Relaxed structures: Pmmn TaNi3(100) on Cmcm CrB(111)

3 cells of TaNi3(100) on 4 of CrB(111), with [010] along [11-2]; the film is strained by +0.6% and −3.3% in the plane and +1.2% along its normal. The learned potential PET-MAD placed the film on the substrate, for up to three pairs of terminations. DFT then relaxed up to 6 Å on each side of the interface, with the rest of the substrate held and the rest of the film rigid, and the same atoms of each slab alone.

The interface (48 B, 48 Cr, 54 Ni and 18 Ta atoms), relaxed in r2SCAN+rVV10:
168
Lattice="3.0755 4.0279 0 -10.2631 8.0559 0 0 0 36" pbc="T T F"
B -3.604 3.335 6.533
B 0.5 3.335 6.533
B -8.735 7.363 6.533
B -4.632 7.363 6.533
Cr -1.593 3.879 6.847
Cr 2.511 3.879 6.847
Cr -6.724 7.907 6.847
Cr -2.621 7.907 6.847
B -0.546 2.048 7.002
B -5.678 6.075 7.002
B -1.574 6.075 7.002
B -6.706 10.103 7.002
Cr -3.633 5.415 7.131
Cr 0.471 5.415 7.131
Cr -8.764 9.443 7.131
Cr -4.661 9.443 7.131
B -1.532 2.691 8.492
B -6.663 6.719 8.492
B -2.559 6.719 8.492
B -7.691 10.747 8.492
Cr -3.611 3.324 8.688
Cr 0.493 3.324 8.688
Cr -8.742 7.352 8.688
Cr -4.639 7.352 8.688
Cr -0.52 0.855 9.012
Cr -5.651 4.883 9.012
Cr -1.548 4.883 9.012
Cr -6.679 8.911 9.012
B -3.608 5.503 9.208
B 0.495 5.503 9.208
B -8.74 9.531 9.208
B -4.636 9.531 9.208
B 0.503 2.188 10.464
B -4.629 6.216 10.464
B -0.525 6.216 10.464
B -5.657 10.244 10.464
Cr -1.549 2.796 10.623
Cr -6.681 6.824 10.623
Cr -2.577 6.824 10.623
Cr -7.709 10.852 10.623
Cr -3.605 4.368 11.023
Cr 0.499 4.368 11.023
Cr -8.736 8.396 11.023
Cr -4.633 8.396 11.023
B -0.525 0.946 11.183
B -5.656 4.973 11.183
B -1.553 4.973 11.183
B -6.684 9.001 11.183
B -1.549 1.667 12.434
B -6.68 5.695 12.434
B -2.576 5.695 12.434
B -7.708 9.723 12.434
Cr 0.503 2.273 12.593
Cr -4.628 6.301 12.593
Cr -0.525 6.301 12.593
Cr -5.656 10.329 12.593
Cr -1.558 3.85 13.02
Cr 2.554 3.859 13.018
Cr -6.68 7.892 13.014
Cr -2.586 7.88 13.013
B -3.608 4.442 13.168
B 0.493 4.448 13.177
B -8.733 8.491 13.163
B -4.627 8.486 13.173
B 0.508 1.171 14.412
B -4.621 5.179 14.411
B -0.534 5.166 14.433
B -5.632 9.226 14.43
Cr -1.566 1.747 14.595
Cr -6.658 5.802 14.583
Cr -2.585 5.763 14.601
Cr -7.685 9.832 14.571
Cr -3.608 3.307 14.998
Cr 0.511 3.335 15.016
Cr -8.697 7.379 14.966
Cr -4.616 7.372 14.994
B 2.544 3.981 15.146
B -2.583 7.99 15.137
B -1.577 3.925 15.154
B -6.648 7.982 15.15
B -7.652 8.703 16.411
Cr 0.553 1.266 16.49
Cr -4.593 5.266 16.507
B -3.557 8.68 16.492
Cr -5.612 9.341 16.537
B -2.607 4.554 16.58
B 1.551 4.65 16.578
Cr -0.539 5.192 16.557
Cr -2.62 6.733 16.748
Cr -1.508 2.79 16.849
Cr -7.634 10.872 16.83
Cr -6.592 6.848 16.94
B -8.688 7.46 17.056
B -3.685 3.192 17.212
B 0.534 3.366 17.27
B -4.571 7.491 17.261
Ni -7.703 8.852 18.401
Ni -3.133 4.205 18.769
Ta -2.762 8.396 18.84
Ni 0.084 1.271 18.905
Ni -1.639 6.106 18.901
Ni -4.252 6.319 18.86
Ni 1.638 3.224 19.018
Ni -0.728 3.657 18.968
Ta 0.737 5.627 18.968
Ni -5.288 8.564 18.99
Ta -6.192 10.913 19.131
Ni -6.811 6.612 19.201
Ni -4.407 4.778 20.963
Ni -2.854 6.819 20.974
Ta -8.739 9.768 21.036
Ni -0.977 2.135 21.07
Ni 2.936 3.848 21.112
Ni 0.551 4.127 21.082
Ta -1.903 4.476 21.066
Ni -0.423 6.552 21.056
Ta -5.318 7.09 21.132
Ni -3.888 9.16 21.102
Ni -7.85 7.473 21.188
Ni -6.301 9.445 21.151
Ni 0.111 1.236 23.188
Ni 1.631 3.227 23.183
Ni -0.766 3.531 23.19
Ni -3.301 3.921 23.174
Ta 0.683 5.609 23.192
Ni -1.772 5.928 23.18
Ni -4.165 6.192 23.193
Ni -6.729 6.578 23.229
Ta -2.724 8.281 23.168
Ni -5.194 8.594 23.229
Ni -7.61 8.885 23.22
Ta -6.172 10.97 23.226
Ni -0.99 2.096 25.327
Ni 0.555 4.115 25.327
Ta -1.907 4.433 25.319
Ni -4.411 4.782 25.327
Ni -0.453 6.513 25.323
Ni -2.866 6.8 25.327
Ta -5.327 7.118 25.319
Ni -7.832 7.467 25.327
Ni -3.874 9.198 25.323
Ni -6.287 9.485 25.327
Ta -8.749 9.803 25.319
Ni -7.295 11.884 25.323
Ni 0.127 1.229 27.437
Ni 1.647 3.224 27.437
Ni -3.294 3.915 27.437
Ta 0.688 5.603 27.446
Ni -1.774 5.909 27.437
Ni -6.715 6.6 27.437
Ta -2.733 8.289 27.446
Ni -5.195 8.594 27.437
Ta -6.154 10.974 27.446
Ni -0.778 3.534 27.451
Ni -4.199 6.219 27.451
Ni -7.62 8.904 27.451
Ni -1.022 2.075 29.531
Ni 0.572 4.16 29.532
Ta -1.909 4.436 29.476
Ni -4.442 4.76 29.531
Ni -0.418 6.488 29.528
Ni -2.849 6.846 29.532
Ta -5.33 7.122 29.476
Ni -7.864 7.446 29.531
Ni -3.839 9.174 29.528
Ni -6.27 9.531 29.532
Ta -8.751 9.807 29.476
Ni -7.26 11.859 29.528

The strained slab of Pmmn TaNi3(100) alone (54 Ni and 18 Ta atoms), relaxed in r2SCAN+rVV10:
72
Lattice="3.0755 4.0279 0 -10.2631 8.0559 0 0 0 24" pbc="T T F"
Ni 0.171 1.303 6.722
Ni 1.635 3.219 6.722
Ni -0.797 3.599 6.701
Ni -3.25 3.989 6.722
Ni -1.786 5.904 6.722
Ni -4.218 6.284 6.701
Ni -6.671 6.674 6.722
Ni -5.207 8.59 6.723
Ni -7.639 8.969 6.701
Ta 0.703 5.643 6.77
Ta -2.718 8.328 6.77
Ta -6.139 11.014 6.77
Ni -0.997 2.147 8.814
Ni 0.558 4.178 8.813
Ta -1.901 4.479 8.802
Ni -4.418 4.832 8.814
Ni -0.441 6.554 8.799
Ni -2.863 6.863 8.814
Ta -5.322 7.165 8.803
Ni -7.839 7.518 8.814
Ni -3.862 9.24 8.799
Ni -6.284 9.548 8.814
Ta -8.743 9.85 8.802
Ni -7.283 11.925 8.799
Ni 0.117 1.277 10.925
Ni 1.647 3.285 10.925
Ni -0.758 3.568 10.931
Ni -3.304 3.962 10.925
Ta 0.691 5.652 10.932
Ni -1.774 5.97 10.926
Ni -4.179 6.253 10.931
Ni -6.725 6.648 10.925
Ta -2.73 8.337 10.932
Ni -5.195 8.656 10.926
Ni -7.6 8.938 10.931
Ta -6.151 11.023 10.932
Ni -0.986 2.147 13.06
Ni 0.559 4.165 13.06
Ta -1.902 4.484 13.052
Ni -4.407 4.832 13.06
Ni -0.448 6.564 13.056
Ni -2.862 6.851 13.06
Ta -5.323 7.169 13.052
Ni -7.828 7.518 13.06
Ni -3.869 9.249 13.056
Ni -6.283 9.536 13.06
Ta -8.744 9.854 13.052
Ni -7.29 11.934 13.056
Ni 0.132 1.28 15.17
Ni 1.651 3.274 15.17
Ni -0.773 3.584 15.184
Ni -3.289 3.965 15.17
Ta 0.693 5.654 15.179
Ni -1.77 5.96 15.17
Ni -4.194 6.27 15.184
Ni -6.71 6.651 15.17
Ta -2.728 8.339 15.179
Ni -5.191 8.645 15.17
Ni -7.615 8.955 15.184
Ta -6.149 11.025 15.179
Ta -1.904 4.487 17.209
Ta -5.326 7.172 17.209
Ta -8.746 9.858 17.209
Ni -1.017 2.126 17.264
Ni 0.576 4.211 17.265
Ni -4.438 4.811 17.264
Ni -0.414 6.539 17.261
Ni -2.845 6.896 17.265
Ni -7.859 7.496 17.264
Ni -3.835 9.224 17.261
Ni -6.266 9.582 17.265
Ni -7.256 11.91 17.261
